Relaxed structures: Fm-3m YSb(100) on Pm-3m Fe4N(100)

4 cells of YSb(100) on 5 of Fe4N(100), with [01-1] along [012]; the film is strained by −3.2% and −3.2% in the plane and +0.7% along its normal. The learned potential PET-MAD placed the film on the substrate, for up to three pairs of terminations. DFT then relaxed up to 6 Å on each side of the interface, with the rest of the substrate held and the rest of the film rigid, and the same atoms of each slab alone.

The interface (80 Fe, 20 N, 16 Sb and 16 Y atoms), relaxed in r2SCAN+rVV10:
132
Lattice="3.7894 7.5788 0 -7.5788 3.7894 0 0 0 38.4" pbc="T T F"
Fe -3.789 1.895 6.643
N -1.895 1.895 6.643
Fe 0 1.895 6.643
Fe -5.684 3.789 6.643
Fe -1.895 3.789 6.643
Fe 1.895 3.789 6.643
N -5.684 5.684 6.643
Fe -3.789 5.684 6.643
N -1.895 5.684 6.643
Fe 0 5.684 6.643
N 1.895 5.684 6.643
Fe -1.895 7.579 6.643
Fe 1.895 7.579 6.643
Fe -3.789 9.473 6.643
N -1.895 9.473 6.643
Fe 0 0 8.537
Fe -1.895 1.895 8.537
Fe -3.789 3.789 8.537
Fe 0 3.789 8.537
Fe -5.684 5.684 8.537
Fe -1.895 5.684 8.537
Fe 1.895 5.684 8.537
Fe -3.789 7.579 8.537
Fe 0 7.579 8.537
Fe -1.895 9.473 8.537
Fe -3.789 1.895 10.432
N -1.895 1.895 10.432
Fe 0 1.895 10.432
Fe -5.684 3.789 10.432
Fe -1.895 3.789 10.432
Fe 1.895 3.789 10.432
N -5.684 5.684 10.432
Fe -3.789 5.684 10.432
N -1.895 5.684 10.432
Fe 0 5.684 10.432
N 1.895 5.684 10.432
Fe -1.895 7.579 10.432
Fe 1.895 7.579 10.432
Fe -3.789 9.473 10.432
N -1.895 9.473 10.432
Fe 0 0 12.327
Fe -1.895 1.895 12.327
Fe -3.789 3.789 12.327
Fe 0 3.789 12.327
Fe -5.684 5.684 12.327
Fe -1.895 5.684 12.327
Fe 1.895 5.684 12.327
Fe -3.789 7.579 12.327
Fe 0 7.579 12.327
Fe -1.895 9.473 12.327
Fe -3.789 1.895 14.221
N -1.895 1.895 14.221
Fe 0 1.895 14.221
Fe -5.684 3.789 14.221
Fe -1.895 3.789 14.221
Fe 1.895 3.789 14.221
N -5.684 5.684 14.221
Fe -3.789 5.684 14.221
N -1.895 5.684 14.221
Fe 0 5.684 14.221
N 1.895 5.684 14.221
Fe -1.895 7.579 14.221
Fe 1.895 7.579 14.221
Fe -3.789 9.473 14.221
N -1.895 9.473 14.221
Fe -1.924 1.89 16.112
Fe -3.765 3.784 16.131
Fe 1.814 5.625 16.086
Fe -5.695 5.663 16.13
Fe -1.889 5.667 16.136
Fe -3.793 7.571 16.092
Fe -0.027 7.562 16.093
Fe 3.747 7.555 16.081
Fe -1.866 9.48 16.094
Fe -0.043 3.754 16.152
Fe 1.799 7.516 17.943
Fe -3.835 9.456 17.864
N -1.905 1.839 18.008
Fe -0.013 1.785 17.97
Fe 1.848 3.724 17.994
Fe -5.683 3.751 17.955
N 1.825 5.625 17.957
Fe -3.831 5.684 17.97
Fe -1.894 7.563 17.985
N -1.907 9.443 17.962
Fe 0.004 9.418 18.049
Fe -1.918 3.75 18.059
N -5.709 5.632 18.052
Fe -0.078 5.63 18.075
N -1.945 5.659 18.06
Fe -3.76 7.798 19.646
Fe 3.632 7.334 19.666
Fe -3.762 3.564 19.803
Fe 0.019 3.751 19.761
Fe 1.769 5.465 19.842
Fe -1.604 1.805 19.912
Fe -0.008 7.606 19.873
Fe -1.917 9.65 19.851
Fe -5.624 5.362 20.023
Fe -2.432 5.739 19.954
Sb -2.021 8.118 21.927
Sb -0.126 2.468 22.068
Sb -3.78 4.732 22.145
Sb 1.902 6.681 22.078
Y -4.975 7.485 22.327
Y -3.102 1.818 22.442
Y -6.53 3.499 22.412
Y -0.792 5.402 22.361
Y -0.08 2.653 25.337
Y 1.835 6.456 25.332
Y -1.977 8.332 25.338
Sb -2.922 1.712 25.432
Sb -6.689 3.603 25.417
Y -3.846 4.569 25.352
Sb -1.006 5.505 25.391
Sb -4.818 7.4 25.375
Sb -0.07 2.663 28.429
Sb -3.86 4.558 28.429
Sb 1.825 6.452 28.429
Sb -1.965 8.347 28.429
Y -2.911 1.713 28.523
Y -6.7 3.608 28.523
Y -1.016 5.503 28.523
Y -4.805 7.397 28.523
Y -0.07 2.663 31.433
Y -3.86 4.557 31.433
Y 1.824 6.452 31.433
Y -1.965 8.347 31.433
Sb -2.912 1.716 31.736
Sb -6.702 3.611 31.736
Sb -1.018 5.505 31.736
Sb -4.807 7.4 31.736

The strained slab of Fm-3m YSb(100) alone (16 Sb and 16 Y atoms), relaxed in r2SCAN+rVV10:
32
Lattice="3.7894 7.5788 0 -7.5788 3.7894 0 0 0 23.04" pbc="T T F"
Sb 0.011 2.823 6.702
Sb -3.778 4.717 6.702
Sb 1.906 6.612 6.702
Sb -1.884 8.507 6.702
Y -2.831 1.875 6.964
Y -6.62 3.77 6.964
Y -0.936 5.665 6.964
Y -4.726 7.559 6.964
Y 0.011 2.822 9.896
Y -3.778 4.717 9.896
Y 1.906 6.612 9.896
Y -1.883 8.507 9.896
Sb -2.831 1.875 10.003
Sb -6.62 3.77 10.003
Sb -0.936 5.664 10.003
Sb -4.725 7.559 10.003
Sb 0.011 2.821 13.023
Sb -3.778 4.716 13.023
Sb 1.906 6.611 13.023
Sb -1.883 8.505 13.023
Y -2.829 1.872 13.117
Y -6.618 3.766 13.117
Y -0.934 5.661 13.117
Y -4.724 7.556 13.117
Y 0.011 2.821 16.027
Y -3.778 4.715 16.027
Y 1.906 6.61 16.027
Y -1.884 8.505 16.027
Sb -2.831 1.874 16.33
Sb -6.62 3.769 16.33
Sb -0.936 5.664 16.33
Sb -4.726 7.558 16.33

The interface (80 Fe, 20 N, 16 Sb and 16 Y atoms), relaxed in r2SCAN+rVV10:
132
Lattice="3.7894 7.5788 0 -7.5788 3.7894 0 0 0 38.4" pbc="T T F"
Fe 0 0 6.532
Fe -1.895 1.895 6.532
Fe -3.789 3.789 6.532
Fe 0 3.789 6.532
Fe -5.684 5.684 6.532
Fe -1.895 5.684 6.532
Fe 1.895 5.684 6.532
Fe -3.789 7.579 6.532
Fe 0 7.579 6.532
Fe -1.895 9.473 6.532
Fe -3.789 1.895 8.426
N -1.895 1.895 8.426
Fe 0 1.895 8.426
Fe -5.684 3.789 8.426
Fe -1.895 3.789 8.426
Fe 1.895 3.789 8.426
N -5.684 5.684 8.426
Fe -3.789 5.684 8.426
N -1.895 5.684 8.426
Fe 0 5.684 8.426
N 1.895 5.684 8.426
Fe -1.895 7.579 8.426
Fe 1.895 7.579 8.426
Fe -3.789 9.473 8.426
N -1.895 9.473 8.426
Fe 0 0 10.321
Fe -1.895 1.895 10.321
Fe -3.789 3.789 10.321
Fe 0 3.789 10.321
Fe -5.684 5.684 10.321
Fe -1.895 5.684 10.321
Fe 1.895 5.684 10.321
Fe -3.789 7.579 10.321
Fe 0 7.579 10.321
Fe -1.895 9.473 10.321
Fe -3.789 1.895 12.216
N -1.895 1.895 12.216
Fe 0 1.895 12.216
Fe -5.684 3.789 12.216
Fe -1.895 3.789 12.216
Fe 1.895 3.789 12.216
N -5.684 5.684 12.216
Fe -3.789 5.684 12.216
N -1.895 5.684 12.216
Fe 0 5.684 12.216
N 1.895 5.684 12.216
Fe -1.895 7.579 12.216
Fe 1.895 7.579 12.216
Fe -3.789 9.473 12.216
N -1.895 9.473 12.216
Fe 0 0 14.11
Fe -1.895 1.895 14.11
Fe -3.789 3.789 14.11
Fe 0 3.789 14.11
Fe -5.684 5.684 14.11
Fe -1.895 5.684 14.11
Fe 1.895 5.684 14.11
Fe -3.789 7.579 14.11
Fe 0 7.579 14.11
Fe -1.895 9.473 14.11
Fe -3.79 1.909 15.948
Fe -0.005 1.879 15.95
Fe -1.884 3.788 15.948
Fe -3.788 5.689 15.948
Fe 1.877 7.58 15.948
Fe -3.796 9.472 15.948
N -1.897 1.895 16.005
Fe 1.889 3.786 15.951
N -5.686 5.683 15.988
N -1.896 5.686 15.99
N 1.889 5.682 15.989
Fe -1.897 7.583 15.953
N -1.899 9.476 15.987
Fe -5.683 3.79 16.126
Fe -0.003 5.683 16.123
Fe -3.674 3.744 17.758
Fe -0.058 3.672 17.767
Fe 3.665 7.624 17.755
Fe 0.047 7.698 17.764
Fe -1.9 1.892 17.937
Fe 2.017 5.64 17.861
Fe -2.026 5.729 17.861
Fe -5.647 5.817 17.859
Fe -3.794 7.581 17.854
Fe -1.943 9.346 17.858
Fe -5.689 3.793 19.041
Fe -0.005 5.687 19.06
Fe 0.043 1.907 19.732
Fe 1.825 3.659 19.746
Fe -1.926 3.846 19.735
Fe -3.669 5.627 19.745
Fe 1.91 7.526 19.735
Fe -1.834 7.715 19.747
Fe -3.92 9.538 19.747
Fe -0.052 9.464 19.727
N -5.599 5.501 19.811
N 1.716 5.591 19.811
N -1.726 5.783 19.811
N -1.989 9.661 19.809
N -1.9 1.896 19.957
Y -5.688 3.793 21.943
Y -0.007 5.688 21.986
Y -1.9 1.897 22.306
Sb 0.924 2.878 22.328
Sb -2.885 4.72 22.327
Sb 2.875 6.654 22.327
Sb -0.935 8.497 22.328
Y -3.794 7.582 22.401
Sb -1.901 1.899 25.446
Y 0.936 2.846 25.43
Sb -5.69 3.794 25.368
Y -2.85 4.735 25.431
Sb -0.006 5.688 25.363
Y 2.838 6.642 25.431
Y -0.948 8.53 25.431
Sb -3.795 7.583 25.457
Sb 0.941 2.847 28.497
Sb -2.849 4.742 28.497
Sb 2.835 6.637 28.497
Sb -0.954 8.531 28.497
Y -1.9 1.898 28.591
Y -5.689 3.793 28.591
Y -0.005 5.687 28.591
Y -3.794 7.582 28.591
Y 0.94 2.847 31.501
Y -2.849 4.742 31.501
Y 2.835 6.636 31.501
Y -0.954 8.531 31.501
Sb -1.902 1.9 31.804
Sb -5.691 3.795 31.804
Sb -0.007 5.69 31.804
Sb -3.796 7.584 31.804
